Relaxed crystal structures

Zr4AlC3 (P63/mmc), relaxed in revTPSS:
{"group": "P6_3/mmc", "cell": {"a": 3.329, "c": 25.205}, "sites": [["Zr", "4e", 0, 0, 0.1563], ["Zr", "4f", "1/3", "2/3", 0.052], ["Al", "2c", "1/3", "2/3", 0.25], ["C", "2a", 0, 0, 0], ["C", "4f", "1/3", "2/3", 0.6098]]}

Zr24Al6C18F (P-62m), no spin, relaxed in r2SCAN:
{"group": "P-62m", "cell": {"a": 5.796, "c": 25.261}, "sites": [["F", "1a", 0, 0, 0], ["Al", "3f", 0.4314, 0, 0], ["Zr", "2e", 0, 0, 0.0891], ["Zr", "4h", "1/3", "2/3", 0.0954], ["C", "6i", 0.6712, 0, 0.1402], ["Zr", "6i", 0.3322, 0, 0.1979], ["C", "2e", 0, 0, 0.2498], ["C", "4h", "1/3", "2/3", 0.2502], ["Zr", "6i", 0.6664, 0, 0.3019], ["C", "6i", 0.3333, 0, 0.3601], ["Zr", "2e", 0, 0, 0.4063], ["Zr", "4h", "1/3", "2/3", 0.4063], ["Al", "3g", 0.6655, 0, 0.5]]}
